Relaxed structures: Fm-3m Pt(110) on I41/amd HfSiO4(101)

8 cells of Pt(110) on 3 of HfSiO4(101), with [1-10] along [1-1-1]; the film is strained by +2.0% and −2.5% in the plane and +0.7% along its normal. The learned potential PET-MAD placed the film on the substrate, for up to three pairs of terminations. DFT then relaxed up to 6 Å on each side of the interface, with the rest of the substrate held and the rest of the film rigid, and the same atoms of each slab alone.

The interface (Hf30O120Pt72Si30), relaxed in r2SCAN+rVV10:
252
Lattice="5.5123 0 0 -0.6751 15.8135 0 0 0 48" pbc="T T F"
O -0.031 1.599 7.197
O 3.131 4.772 7.197
O 1.581 6.87 7.197
O 4.744 10.043 7.197
O 3.194 12.141 7.197
O 0.844 15.314 7.197
Hf 4.502 3.33 7.367
Hf 0.602 8.601 7.367
Hf 2.214 13.872 7.367
O 2.877 2.126 7.656
O 4.489 7.397 7.656
O 0.589 12.668 7.656
Si 0.278 0.205 7.937
Si 1.891 5.476 7.937
Si 3.503 10.747 7.937
O 0.549 4.485 8.014
O 2.162 9.757 8.014
O 3.774 15.028 8.014
Si 2.955 2.187 9.234
Si 4.567 7.458 9.234
Si 0.667 12.729 9.234
O 4.289 3.175 9.38
O 0.389 8.446 9.38
O 2.001 13.717 9.38
O 0.404 0.3 9.616
O 2.016 5.571 9.616
O 3.629 10.842 9.616
O 3.137 0.805 10.044
O 1.688 2.768 10.045
O 4.75 6.077 10.044
O 3.301 8.039 10.045
O 0.85 11.348 10.044
O 4.913 13.31 10.045
Hf 0.305 4.306 10.332
Hf 1.918 9.577 10.332
Hf 3.53 14.848 10.332
Hf 1.39 1.03 11.406
Hf 3.002 6.301 11.406
Hf 4.614 11.572 11.406
O -0.039 2.537 11.755
O 4.026 4.492 11.755
O 1.573 7.808 11.755
O 0.126 9.763 11.755
O 3.186 13.079 11.755
O 1.739 15.034 11.755
O 1.267 5.015 12.018
O 2.879 10.287 12.018
O 4.491 15.558 12.018
O 2.858 2.115 12.509
Si 4.162 3.079 12.528
O 4.47 7.386 12.509
Si 0.262 8.351 12.528
O 0.57 12.657 12.509
Si 1.875 13.622 12.528
Si 1.406 5.118 13.631
Si 3.018 10.39 13.631
Si 4.631 15.661 13.631
O 1.097 0.812 13.651
O 2.71 6.083 13.651
O 4.322 11.354 13.651
O 4.301 3.182 14.141
O 0.401 8.454 14.141
O 2.014 13.725 14.141
O 4.002 0.392 14.428
O 1.545 3.712 14.428
O 0.102 5.663 14.428
O 3.158 8.983 14.428
O 1.714 10.934 14.428
O 4.77 14.255 14.428
Hf 2.55 1.886 14.734
Hf 4.162 7.158 14.734
Hf 0.262 12.429 14.734
Hf 5.306 3.925 15.837
Hf 1.406 9.197 15.837
Hf 3.018 14.468 15.837
O 2.241 0.149 16.143
O 0.798 2.1 16.143
O 3.854 5.42 16.143
O 2.41 7.371 16.143
O -0.046 10.691 16.143
O 4.023 12.642 16.143
O 3.554 2.63 16.429
O 5.167 7.901 16.429
O 1.267 13.172 16.429
Si 0.937 0.693 16.94
O 1.246 5 16.92
Si 2.55 5.965 16.94
O 2.858 10.271 16.92
Si 4.162 11.236 16.94
O 4.47 15.542 16.92
Si 3.693 2.733 18.042
Si -0.207 8.004 18.042
Si 1.406 13.275 18.042
O 4.997 3.697 18.062
O 1.097 8.969 18.062
O 2.71 14.24 18.062
O 1.076 0.797 18.552
O 2.689 6.068 18.552
O 4.301 11.339 18.552
O 3.833 1.326 18.839
O 2.389 3.277 18.839
O -0.067 6.598 18.839
O 4.002 8.548 18.839
O 1.545 11.869 18.839
O 0.102 13.819 18.839
Hf 0.937 4.772 19.145
Hf 2.55 10.043 19.145
Hf 4.162 15.314 19.145
Hf 2.081 1.54 20.248
Hf 3.693 6.811 20.248
Hf -0.207 12.082 20.248
O 0.629 3.034 20.554
O 4.698 4.985 20.554
O 2.241 8.305 20.554
O 0.798 10.256 20.554
O 3.854 13.577 20.554
O 2.41 15.527 20.554
O 0.329 0.244 20.841
O 1.942 5.515 20.841
O 3.554 10.786 20.841
O 3.533 2.614 21.331
O 5.146 7.885 21.331
O 1.246 13.156 21.331
Si 4.837 3.579 21.351
Si 0.937 8.85 21.351
Si 2.55 14.121 21.351
Si 0.469 0.347 22.454
O 1.773 1.312 22.473
Si 2.081 5.618 22.454
O 3.385 6.583 22.473
Si 3.693 10.889 22.454
O 4.997 11.854 22.473
O 4.969 3.662 22.969
O 1.077 8.961 22.967
O 2.692 14.219 22.965
O 4.664 0.873 23.237
O 2.208 4.185 23.215
O 0.763 6.157 23.205
O 3.838 9.489 23.243
O 2.379 11.425 23.248
O -0.06 14.752 23.249
Hf 3.229 2.382 23.584
Hf 4.852 7.66 23.555
Hf 0.94 12.919 23.57
Hf 0.46 4.389 24.637
Hf 3.702 14.962 24.638
Hf 2.076 9.693 24.659
O 4.568 5.921 24.923
O 3.115 7.895 24.94
O 2.935 0.619 25.015
O 1.548 2.611 25.039
O 4.75 13.175 25.014
O 0.656 11.22 25.069
O 4.293 3.035 25.302
O 0.321 8.434 25.294
O 2.025 13.596 25.257
O 1.966 5.515 25.529
O 0.323 0.291 25.697
Si 3.279 6.483 25.723
O 3.563 10.799 25.722
Si 1.678 1.212 25.855
Si 4.865 11.79 25.861
Si 4.38 3.2 26.941
O 0.173 4.193 26.901
Si 0.492 8.454 26.924
O 1.808 9.454 26.918
Si 2.073 13.729 26.872
O 3.381 14.7 26.94
O 3.358 6.535 27.307
O 1.788 1.181 27.478
O 4.84 11.902 27.49
O 0.759 14.348 27.498
O 3.063 3.799 27.587
Hf 1.726 5.327 27.641
O 0.695 7.052 27.618
O 4.701 1.795 27.733
O 4.751 9.171 27.704
O 2.199 12.34 27.724
Hf 3.249 10.57 27.85
Hf -0.59 15.711 27.781
Pt 4.709 13.048 29.626
Pt 2.128 1.32 29.686
Pt 4.847 1.414 29.832
Pt 4.79 9.08 29.815
Pt 1.929 12.964 29.776
Pt 4.811 5.218 29.93
Pt 2.008 9.104 29.894
Pt 2.061 5.221 30.141
Pt 0.358 15.027 30.93
Pt 3.134 15.023 30.939
Pt 3.353 11.085 31.031
Pt 0.582 11.082 31.082
Pt 0.751 3.227 31.162
Pt 3.488 3.259 31.177
Pt 0.661 7.165 31.195
Pt 3.431 7.179 31.172
Pt 2.306 1.144 32.361
Pt 5.059 1.151 32.437
Pt 1.854 13.088 32.434
Pt 4.613 13.077 32.42
Pt 4.767 9.17 32.478
Pt 4.905 5.15 32.642
Pt 2.015 9.148 32.612
Pt 2.151 5.172 32.755
Pt 0.892 3.092 33.932
Pt 3.65 3.096 33.935
Pt 0.548 11.125 33.917
Pt 3.316 11.136 33.9
Pt 0.385 15.036 33.866
Pt 3.134 15.026 33.873
Pt 0.7 7.17 33.959
Pt 3.485 7.179 33.952
Pt 2.355 1.196 35.326
Pt 5.112 1.196 35.326
Pt 2.187 5.15 35.326
Pt 4.943 5.15 35.326
Pt 2.018 9.103 35.326
Pt 4.774 9.103 35.326
Pt 1.849 13.056 35.326
Pt 4.605 13.056 35.326
Pt 0.894 3.173 36.696
Pt 3.65 3.173 36.696
Pt 0.725 7.126 36.696
Pt 3.481 7.126 36.696
Pt 0.556 11.08 36.696
Pt 3.312 11.08 36.696
Pt 0.388 15.033 36.696
Pt 3.144 15.033 36.696
Pt 2.358 1.197 38.089
Pt 5.114 1.197 38.089
Pt 2.189 5.15 38.089
Pt 4.945 5.15 38.089
Pt 2.021 9.104 38.089
Pt 4.777 9.104 38.089
Pt 1.852 13.057 38.089
Pt 4.608 13.057 38.089
Pt 0.899 3.173 39.585
Pt 3.655 3.173 39.585
Pt 0.73 7.126 39.585
Pt 3.487 7.126 39.585
Pt 0.562 11.08 39.585
Pt 3.318 11.08 39.585
Pt 0.393 15.033 39.585
Pt 3.149 15.033 39.585
Pt 2.365 1.196 40.778
Pt 5.121 1.196 40.778
Pt 2.196 5.149 40.778
Pt 4.952 5.149 40.778
Pt 2.027 9.103 40.778
Pt 4.784 9.103 40.778
Pt 1.859 13.056 40.778
Pt 4.615 13.056 40.778

The strained slab of Fm-3m Pt(110) alone (Pt72), relaxed in r2SCAN+rVV10:
72
Lattice="5.5123 0 0 -0.6751 15.8135 0 0 0 24" pbc="T T F"
Pt 2.385 1.146 6.568
Pt 5.141 1.146 6.568
Pt 2.215 5.098 6.568
Pt 4.971 5.098 6.568
Pt 2.046 9.053 6.567
Pt 4.802 9.053 6.567
Pt 1.878 13.005 6.567
Pt 4.633 13.005 6.567
Pt 0.917 3.124 7.756
Pt 3.673 3.124 7.756
Pt 0.747 7.078 7.752
Pt 3.503 7.079 7.753
Pt 0.578 11.032 7.755
Pt 3.334 11.032 7.756
Pt 0.41 14.985 7.752
Pt 3.167 14.985 7.753
Pt 2.367 1.154 9.259
Pt 5.123 1.154 9.259
Pt 2.197 5.108 9.259
Pt 4.953 5.108 9.259
Pt 2.029 9.061 9.259
Pt 4.785 9.061 9.259
Pt 1.86 13.015 9.259
Pt 4.616 13.015 9.258
Pt 0.9 3.133 10.606
Pt 3.656 3.133 10.606
Pt 0.731 7.087 10.605
Pt 3.487 7.087 10.605
Pt 0.562 11.04 10.606
Pt 3.318 11.04 10.606
Pt 0.394 14.993 10.605
Pt 3.15 14.993 10.606
Pt 2.362 1.157 12.008
Pt 5.118 1.157 12.008
Pt 2.193 5.11 12.008
Pt 4.949 5.11 12.008
Pt 2.024 9.064 12.008
Pt 4.781 9.064 12.008
Pt 1.856 13.017 12.008
Pt 4.612 13.017 12.008
Pt 0.901 3.134 13.378
Pt 3.657 3.134 13.378
Pt 0.732 7.087 13.378
Pt 3.488 7.087 13.378
Pt 0.563 11.04 13.378
Pt 3.319 11.04 13.378
Pt 0.394 14.994 13.378
Pt 3.15 14.994 13.378
Pt 2.365 1.157 14.771
Pt 5.121 1.157 14.771
Pt 2.196 5.111 14.771
Pt 4.952 5.111 14.771
Pt 2.027 9.064 14.771
Pt 4.783 9.064 14.771
Pt 1.858 13.018 14.771
Pt 4.614 13.018 14.771
Pt 0.906 3.134 16.267
Pt 3.662 3.134 16.267
Pt 0.737 7.087 16.267
Pt 3.493 7.087 16.267
Pt 0.568 11.04 16.267
Pt 3.325 11.04 16.267
Pt 0.4 14.994 16.267
Pt 3.156 14.994 16.267
Pt 2.372 1.157 17.46
Pt 5.128 1.157 17.46
Pt 2.203 5.11 17.46
Pt 4.959 5.11 17.46
Pt 2.034 9.064 17.46
Pt 4.79 9.064 17.46
Pt 1.865 13.017 17.46
Pt 4.621 13.017 17.46
